Relaxed point defects in SnGeHf2Pt2 (I-42d)

Each is one defect in a periodic cell, named by the atoms that it adds and removes. Nearby atoms may have rearranged, and its site needn't be the most stable one. Unless it was free, the lattice is the bulk crystal's, which may come from another functional.

Pt in place of one Ge atom (Ge23Hf48Pt49Sn24, charge -3, atomic moments summing to 0.7 μB), relaxed in r2SCAN+rVV10:
144
Lattice="-9.3394 -9.3394 -6.2205 9.3394 -9.3394 -6.2205 6.2263 -6.2263 12.4411" pbc="T T T"
Sn -0.004 -18.673 -12.405
Pt 1.62 -17.115 -10.881
Sn -0.016 -15.553 -9.344
Hf 3.099 -15.583 -9.321
Hf 0.005 -18.678 -9.207
Pt 1.681 -20.274 -7.904
Pt 1.555 -13.971 -7.77
Pt -4.698 -13.931 -7.793
Pt 0.002 -18.679 -6.29
Hf 2.966 -18.688 -6.22
Hf -0.022 -15.733 -6.206
Sn 3.116 -15.559 -6.199
Hf 6.216 -15.571 -6.204
Hf -3.105 -12.472 -6.244
Ge 0.004 -12.497 -6.221
Hf 3.109 -12.461 -6.228
Ge 6.23 -12.445 -6.218
Hf -0.011 -9.359 -6.198
Sn 3.105 -9.354 -6.219
Hf -6.231 -9.344 -6.199
Hf 6.224 -9.338 -6.204
Pt 4.718 -20.237 -4.662
Pt -1.491 -14.036 -4.678
Pt 4.75 -13.986 -4.658
Pt -4.7 -10.909 -4.693
Pt 1.497 -10.905 -4.658
Pt 7.722 -10.899 -4.662
Pt -1.511 -7.79 -4.656
Pt 4.697 -7.776 -4.696
Pt 1.592 -17.015 -4.531
Hf 0 -18.673 -3.214
Hf 6.179 -6.179 -3.181
Sn 3.133 -18.667 -3.093
Hf 6.224 -18.678 -3.121
Ge 0.014 -15.551 -3.092
Hf 3.157 -15.521 -3.054
Ge 6.247 -15.547 -3.099
Sn -3.092 -12.468 -3.121
Hf 0 -12.467 -3.124
Sn 9.36 -12.46 -3.125
Sn 3.129 -12.433 -3.095
Hf 6.246 -12.428 -3.098
Ge -6.212 -9.359 -3.126
Hf -3.134 -9.348 -3.092
Ge -0.004 -9.348 -3.107
Hf 3.128 -9.34 -3.096
Ge 6.216 -9.317 -3.129
Sn -3.13 -6.236 -3.095
Hf -0.011 -6.23 -3.123
Sn 3.091 -6.223 -3.123
Pt 7.665 -7.748 -1.688
Pt 4.667 -23.287 -1.554
Pt -1.56 -17.062 -1.559
Pt -1.561 -10.841 -1.555
Pt 1.551 -7.849 -1.563
Pt -1.565 -4.615 -1.558
Pt 4.7 -17.051 -1.535
Pt 1.563 -14.038 -1.529
Pt 7.798 -14.042 -1.547
Pt 4.696 -10.824 -1.541
Pt -4.691 -7.849 -1.541
Ge 3.106 -21.781 -0.017
Hf 6.226 -21.788 -0.007
Hf 3.109 -18.664 -0.003
Sn 6.24 -18.667 0.002
Hf 9.339 -18.672 0.016
Hf -0.007 -15.559 -0.018
Ge 3.116 -15.558 0.009
Hf 6.249 -15.545 -0.002
Ge 9.346 -15.521 0.003
Sn -6.205 -12.464 -0.026
Hf -3.12 -12.453 0.01
Sn -0.003 -12.442 0.009
Hf 3.128 -12.431 0.022
Sn 6.234 -12.449 0.021
Hf 9.372 -12.286 0.022
Ge -3.15 -9.342 0.004
Hf -0.006 -9.34 -0.012
Ge 3.145 -9.336 0.002
Hf 6.378 -9.328 0.001
Sn -0.007 -6.236 -0.008
Hf 3.12 -6.242 -0.003
Sn 6.212 -6.218 -0.033
Hf -0.007 -3.115 -0.008
Ge 3.107 -3.115 -0.015
Pt 4.612 -20.207 1.529
Pt 1.601 -17.116 1.549
Pt 4.627 -7.787 1.55
Pt 1.613 -4.699 1.528
Pt 7.852 -17.117 1.563
Pt -1.618 -14.005 1.561
Pt 4.598 -14.018 1.564
Pt 10.841 -13.987 1.552
Pt 1.611 -10.888 1.563
Pt -1.618 -7.783 1.557
Pt 7.756 -10.997 1.692
Hf 3.161 -3.169 3.044
Ge 3.105 -18.666 3.097
Hf 6.234 -18.688 3.124
Ge 9.334 -18.683 3.121
Sn -0.009 -15.562 3.113
Hf 3.105 -15.572 3.101
Sn 6.222 -15.58 3.116
Sn 12.443 -15.554 3.112
Hf 9.34 -15.548 3.099
Ge 3.099 -12.451 3.121
Ge 9.329 -12.463 3.128
Ge -3.12 -12.445 3.112
Hf -0.004 -12.449 3.124
Hf 12.442 -12.441 3.11
Sn -0.001 -9.33 3.114
Hf 3.115 -9.33 3.1
Sn 6.21 -9.349 3.132
Hf -0.002 -6.217 3.124
Ge 3.123 -6.241 3.1
Hf 6.245 -6.244 3.096
Hf 6.184 -12.483 3.17
Pt 4.668 -17.19 4.662
Pt 10.893 -17.181 4.664
Pt 1.549 -13.953 4.668
Pt 7.767 -13.976 4.69
Pt -1.553 -10.952 4.667
Pt 4.637 -10.953 4.694
Pt 10.895 -10.95 4.654
Pt 1.555 -7.72 4.669
Pt 4.697 -4.756 4.659
Sn 3.115 -15.57 6.213
Ge -0.007 -12.452 6.229
Hf 3.094 -12.459 6.226
Ge 6.21 -12.458 6.234
Hf 9.325 -12.444 6.192
Sn 3.099 -9.332 6.234
Hf 6.215 -9.328 6.23
Sn 9.333 -9.338 6.188
Hf 3.112 -6.217 6.21
Ge 6.231 -6.231 6.222
Pt 1.488 -10.899 7.788
Pt 7.708 -10.89 7.769
Pt 4.719 -7.777 7.786
Hf 3.104 -9.339 9.347
Ge 6.216 -9.336 9.333
Hf 9.319 -9.33 9.325
Hf 6.217 -6.218 9.328
Pt 7.77 -7.834 10.886
